Relaxed crystal structures

Ca3PdAu (P21/c), relaxed in r2SCAN:
{"group": "P2_1/c", "cell": {"a": 8.894, "b": 7.601, "c": 8.271, "beta": 103.24}, "sites": [["Ca", "4e", 0.0542, 0.0036, 0.2115], ["Ca", "4e", 0.2799, 0.6458, 0.0972], ["Ca", "4e", 0.3577, 0.19, 0.9746], ["Pd", "4e", 0.0609, 0.1736, 0.5237], ["Au", "4e", 0.4181, 0.5449, 0.7963]]}

Pd8Au2Ge (C2/m), relaxed in r2SCAN:
{"group": "C2/m", "cell": {"a": 14.203, "b": 4.215, "c": 5.748, "beta": 99.62}, "sites": [["Pd", "4i", 0.0875, 0, 0.4279], ["Pd", "4i", 0.1647, 0, 0.9044], ["Pd", "4i", 0.3514, 0, 0.8181], ["Pd", "4i", 0.465, 0, 0.2544], ["Au", "4i", 0.279, 0, 0.3516], ["Ge", "2a", 0, 0, 0]]}

Pd8Au2Ge (P4/mmm), relaxed in r2SCAN:
{"group": "P4/mmm", "cell": {"a": 3.977, "c": 10.982}, "sites": [["Ge", "1a", 0, 0, 0], ["Au", "2g", 0, 0, 0.3194], ["Pd", "4i", 0, 0.5, 0.1342], ["Pd", "2h", 0.5, 0.5, 0.3199], ["Pd", "2e", 0, 0.5, 0.5]]}

MgPd7Au4 (P-1), relaxed in r2SCAN:
{"group": "P-1", "cell": {"a": 4.883, "b": 5.635, "c": 7.478, "alpha": 78.46, "beta": 71.03, "gamma": 89.77}, "sites": [["Mg", "1a", 0, 0, 0], ["Pd", "1c", 0, 0.5, 0], ["Pd", "2i", 0.1688, 0.9183, 0.3283], ["Pd", "2i", 0.33, 0.3292, 0.6714], ["Pd", "2i", 0.4994, 0.2476, 0.9996], ["Au", "2i", 0.1694, 0.4203, 0.3304], ["Au", "2i", 0.3304, 0.8336, 0.6699]]}

MgPd7Au4 (P-1), relaxed in PBEsol:
{"group": "P-1", "cell": {"a": 4.847, "b": 5.581, "c": 7.402, "alpha": 78.71, "beta": 71.12, "gamma": 89.86}, "sites": [["Mg", "1a", 0, 0, 0], ["Pd", "1c", 0, 0.5, 0], ["Pd", "2i", 0.169, 0.9179, 0.3291], ["Pd", "2i", 0.3308, 0.3301, 0.6707], ["Pd", "2i", 0.4996, 0.2486, 0.9992], ["Au", "2i", 0.169, 0.4199, 0.3306], ["Au", "2i", 0.3314, 0.8333, 0.669]]}

NdPd6Au5 (Immm), relaxed in r2SCAN:
{"group": "Immm", "cell": {"a": 4.3, "b": 7.507, "c": 12.727}, "sites": [["Nd", "2a", 0, 0, 0], ["Pd", "4h", 0, 0.2351, 0.5], ["Pd", "8l", 0, 0.2572, 0.1694], ["Au", "2d", 0.5, 0, 0.5], ["Au", "4i", 0, 0, 0.3296], ["Au", "4j", 0.5, 0, 0.1657]]}

CaPd2Au3 (Cmmm), relaxed in r2SCAN:
{"group": "Cmmm", "cell": {"a": 4.101, "b": 12.458, "c": 4.151}, "sites": [["Ca", "2a", 0, 0, 0], ["Pd", "4i", 0, 0.3339, 0], ["Au", "2c", 0.5, 0, 0.5], ["Au", "4j", 0, 0.1728, 0.5]]}

PdAuSe4 (P2/m), relaxed in r2SCAN:
{"group": "P2/m", "cell": {"a": 4.976, "b": 3.776, "c": 7.233, "beta": 89.1}, "sites": [["Pd", "1a", 0, 0, 0], ["Au", "1f", 0, 0.5, 0.5], ["Se", "2m", 0.2097, 0, 0.6778], ["Se", "2n", 0.3161, 0.5, 0.1042]]}

MgPd7Au4 (P4/mmm), relaxed in r2SCAN:
{"group": "P4/mmm", "cell": {"a": 3.995, "c": 11.925}, "sites": [["Mg", "1a", 0, 0, 0], ["Pd", "1c", 0.5, 0.5, 0], ["Pd", "4i", 0, 0.5, 0.16], ["Au", "2g", 0, 0, 0.325], ["Pd", "2h", 0.5, 0.5, 0.326], ["Au", "2e", 0, 0.5, 0.5]]}
